Relaxed structures from a DFT study of the aqueous cleavage of the Si-Cl bond of Si(OSiH3)2(OH)-Cl (a cluster model of SiO2 with leftover Cl) by HF2⁻; 3 further explicit waters

They can include metastable forms and fragments. Learned potentials proposed many of the starting structures.

The reactants' complex (1 Cl, 2 F, 14 H, 6 O and 3 Si atoms, charge -1, singlet), relaxed in B3LYP-D4 in a continuum of water:
26
pbc="F F F"
O -1.112 -1.48 -1.599
Si -0.207 -1.819 -0.313
O -0.883 -1.335 1.065
Si -1.04 -1.371 2.71
O 1.282 -1.165 -0.397
Si 2.668 -1.128 -1.315
Cl 0.01 -3.879 -0.273
F -2.848 1.676 0.343
F -1.232 1.9 1.94
O 0.824 2.162 -1.735
O -1.665 1.022 -1.954
O 1.183 1.528 0.903
H -1.346 -0.503 -1.769
H -0.977 -2.783 3.159
H 0.062 -0.606 3.335
H -2.352 -0.792 3.064
H 2.319 -0.901 -2.735
H 3.499 -0.022 -0.798
H 3.377 -2.42 -1.169
H 1.264 0.572 0.749
H 0.988 2.019 -0.768
H 0.861 3.121 -1.862
H -2.131 1.296 -1.126
H -0.791 1.484 -1.919
H -2.045 1.783 1.147
H 0.292 1.644 1.317

The products' complex (1 Cl, 2 F, 14 H, 6 O and 3 Si atoms, charge -1, singlet), relaxed in B3LYP-D4 in a continuum of water:
26
pbc="F F F"
O -1.327 0.372 -1.109
Si -0.287 -0.689 -1.752
O 1.242 -0.205 -1.676
Si 2.676 0.202 -0.975
O -0.512 -2.183 -1.206
Si 0.01 -3.517 -0.384
Cl 0.71 -0.774 1.834
F -2.269 2.148 2.632
F -0.63 -0.716 -3.326
O -0.331 2.927 -0.629
O -2.289 -0.282 1.24
O 0.027 2.24 1.953
H -1.402 -0.559 1.578
H 3.571 0.628 -2.08
H 3.272 -0.966 -0.295
H 2.499 1.332 -0.039
H -0.748 -3.655 0.877
H -0.271 -4.689 -1.25
H 1.464 -3.437 -0.128
H 0.326 1.293 1.92
H 0.473 3.038 -1.158
H -0.7 2.056 -0.901
H -2.48 0.54 1.736
H -1.756 0.152 -0.221
H -1.265 2.209 2.355
H -0.004 2.536 1.002

An intermediate (1 Cl, 2 F, 14 H, 6 O and 3 Si atoms, charge -1, singlet), relaxed in B3LYP-D4 in a continuum of water:
26
pbc="F F F"
O -0.355 -1.146 1.236
Si -1.04 -0.329 -0.03
O -0.403 1.13 -0.471
Si -0.724 2.748 -0.303
O -2.506 -0.754 -0.634
Si -3.041 -1.609 -1.939
Cl -2.29 0.863 1.727
F -0.167 -1.164 -1.211
F 1.945 -2.605 0.782
O 1.307 0.517 2.744
O 3.053 -0.499 0.931
O 2.298 0.848 -1.289
H 0.356 -1.771 0.973
H -2.14 3.061 -0.592
H 0.125 3.405 -1.328
H -0.326 3.26 1.026
H -4.522 -1.572 -1.9
H -2.586 -3.019 -1.874
H -2.569 -0.997 -3.204
H 2.47 -1.691 0.83
H 0.585 -0.039 2.373
H 1.426 0.207 3.655
H 2.526 -0.049 1.644
H 2.835 0 0.097
H 2.415 0.326 -2.098
H 1.328 0.88 -1.144
